Relaxed surfaces of Ba2SnB6O12 (R-3)

Miller indices refer to the conventional cell with roughly a = 7.2 Å, c = 18.2 Å. A slab's termination, or an adsorbate's site, needn't be the most stable one. Unless it was free, the lattice is the bulk crystal's, which may come from another functional.

A (0001) slab (24 B, 8 Ba, 48 O and 4 Sn atoms), relaxed in r2SCAN with the first 38 atoms held:
84
Lattice="7.2096 0 0 0 12.4873 0 0 0 28.0707" pbc="T T F"
O 0.903 2.552 12.354
O 5.364 4.186 12.354
O 0.943 5.75 12.354
O 4.508 8.796 12.354
O 1.759 10.429 12.354
O 4.548 11.993 12.354
B 4.075 0.739 12.462
O 2.708 1.033 12.51
O 4.961 1.829 12.51
B 2.207 2.345 12.462
B 4.532 3.16 12.462
O 3.145 3.382 12.51
B 0.471 6.982 12.462
O 6.313 7.277 12.51
O 1.356 8.072 12.51
B 5.812 8.589 12.462
B 0.927 9.404 12.462
O 6.75 9.626 12.51
Sn 0 4.162 14.035
Sn 3.605 10.406 14.035
O 5.853 0.252 15.56
O 0.897 1.048 15.56
B 6.739 1.342 15.608
O 4.064 4.943 15.56
B 2.677 5.165 15.608
B 5.003 5.98 15.608
O 2.249 6.496 15.56
O 4.502 7.292 15.56
B 3.134 7.586 15.608
O 0.459 11.187 15.56
B 6.282 11.409 15.608
B 1.398 12.224 15.608
O 6.266 2.575 15.717
O 1.846 4.139 15.717
O 6.307 5.773 15.717
O 2.662 8.819 15.717
O 5.451 10.383 15.717
O 2.702 12.016 15.717
Sn 7.123 12.447 8.224
O 2.17 2.263 9.235
O 0.943 9.447 9.229
O 3.907 0.636 9.396
B 2.544 0.956 9.354
O 0.539 7.095 9.395
B 1.479 8.121 9.396
B 6.812 9.684 9.397
O 6.189 1.353 9.515
B 4.871 1.652 9.466
O 4.449 2.959 9.507
B 3.077 3.347 9.466
B 6.357 7.279 9.515
O 5.922 8.641 9.524
O 6.333 10.962 9.47
O 1.635 12.448 9.458
O 2.757 7.987 9.616
O 2.615 4.533 9.688
O 5.571 6.254 9.683
Ba 7.207 4.278 10.245
Ba 3.62 10.302 10.285
Ba 3.607 6.253 11.43
Ba 7.203 12.47 11.912
Ba 3.611 2.099 16.158
Ba 7.207 8.316 16.641
Ba 7.195 4.266 17.786
Ba 3.608 10.29 17.825
O 5.244 8.314 18.387
O 0.99 10.036 18.383
O 4.893 5.927 18.547
O 0.848 6.581 18.455
B 5.943 0.429 18.605
O 4.625 0.728 18.555
O 1.969 2.12 18.613
O 4.481 3.606 18.601
B 4.457 7.29 18.556
B 0.527 11.222 18.605
O 6.366 11.609 18.563
B 1.061 1.125 18.716
O 6.908 1.445 18.675
B 4.003 4.885 18.674
B 2.126 6.447 18.675
O 3.066 7.473 18.676
O 2.662 5.122 18.842
O 1.435 12.305 18.836
Sn 3.691 2.121 19.846

A (0001) slab (36 B, 12 Ba, 72 O and 6 Sn atoms), relaxed in r2SCAN with the first 44 atoms held:
126
Lattice="7.2096 0 0 0 12.4873 0 0 0 34.2061" pbc="T T F"
Sn 0 4.162 14.035
Sn 3.605 10.406 14.035
O 5.853 0.252 15.56
O 0.897 1.048 15.56
B 6.739 1.342 15.608
O 4.064 4.943 15.56
B 2.677 5.165 15.608
B 5.003 5.98 15.608
O 2.249 6.496 15.56
O 4.502 7.292 15.56
B 3.134 7.586 15.608
O 0.459 11.187 15.56
B 6.282 11.409 15.608
B 1.398 12.224 15.608
O 6.266 2.575 15.717
O 1.846 4.139 15.717
O 6.307 5.773 15.717
O 2.662 8.819 15.717
O 5.451 10.383 15.717
O 2.702 12.016 15.717
Ba 3.605 2.081 16.399
Ba 0 8.325 16.399
Ba 0 4.162 17.807
Ba 3.605 10.406 17.807
O 4.508 0.471 18.489
O 1.759 2.104 18.489
O 4.548 3.668 18.489
O 0.903 6.715 18.489
O 5.364 8.348 18.489
O 0.943 9.912 18.489
B 5.812 0.264 18.598
B 0.927 1.079 18.598
O 6.75 1.301 18.646
B 4.075 4.901 18.598
O 2.708 5.195 18.646
O 4.961 5.991 18.646
B 2.207 6.507 18.598
B 4.532 7.322 18.598
O 3.145 7.544 18.646
B 0.471 11.145 18.598
O 6.313 11.439 18.646
O 1.356 12.235 18.646
Sn 3.605 2.081 20.171
Sn 0 8.325 20.171
Sn 7.135 12.439 8.135
O 2.202 2.272 9.166
O 0.975 9.419 9.208
O 3.937 0.639 9.286
B 2.573 0.96 9.253
O 1.668 12.448 9.331
O 6.218 1.356 9.43
B 4.899 1.651 9.4
B 1.503 8.104 9.444
B 6.848 9.676 9.38
O 6.371 10.954 9.398
O 4.474 2.956 9.509
B 3.101 3.338 9.482
O 0.558 7.08 9.478
B 6.38 7.282 9.612
O 5.954 8.644 9.576
O 2.776 7.969 9.693
O 2.636 4.507 9.787
O 5.588 6.271 9.834
Ba 0.001 4.245 10.277
Ba 3.653 10.32 10.265
Ba 3.594 6.241 11.52
Ba 0.037 12.477 11.829
O 0.947 2.497 12.223
O 2.759 0.99 12.326
O 1.766 10.421 12.257
O 4.625 11.977 12.251
B 4.129 0.714 12.36
B 2.246 2.309 12.392
O 5.377 4.17 12.412
B 0.933 9.401 12.438
O 5.001 1.807 12.47
B 4.552 3.142 12.501
O 0.884 5.757 12.452
O 4.506 8.852 12.482
O 6.76 9.655 12.493
O 3.167 3.328 12.616
B 0.445 7.001 12.575
O 1.348 8.079 12.557
B 5.811 8.62 12.567
O 6.3 7.323 12.715
O 0.909 5.165 21.491
B 1.399 3.867 21.639
O 5.861 4.408 21.649
B 6.764 5.486 21.631
O 4.042 9.159 21.59
O 0.45 2.833 21.713
O 2.703 3.635 21.724
B 2.657 9.345 21.706
O 2.208 10.68 21.736
B 6.277 3.087 21.768
O 6.325 6.73 21.754
O 1.832 8.317 21.794
B 4.963 10.178 21.814
B 3.08 11.773 21.846
O 5.444 2.067 21.949
O 4.451 11.497 21.88
O 2.584 0.51 21.956
O 6.262 9.99 21.983
Ba 7.173 0.01 22.377
Ba 3.615 6.247 22.686
Ba 3.557 2.168 23.941
Ba 7.209 8.242 23.93
O 1.622 6.216 24.372
O 4.574 7.981 24.42
O 4.433 4.518 24.513
O 1.256 3.843 24.631
B 0.829 5.205 24.594
O 6.652 5.407 24.728
B 4.108 9.15 24.724
O 2.736 9.531 24.697
O 0.839 1.533 24.808
B 0.362 2.811 24.826
B 5.707 4.384 24.762
B 2.311 10.836 24.806
O 0.992 11.131 24.776
O 5.542 0.039 24.876
O 3.273 11.848 24.92
O 6.235 3.068 24.998
O 5.008 10.215 25.04
B 4.636 11.527 24.953
Sn 0.074 0.048 26.071
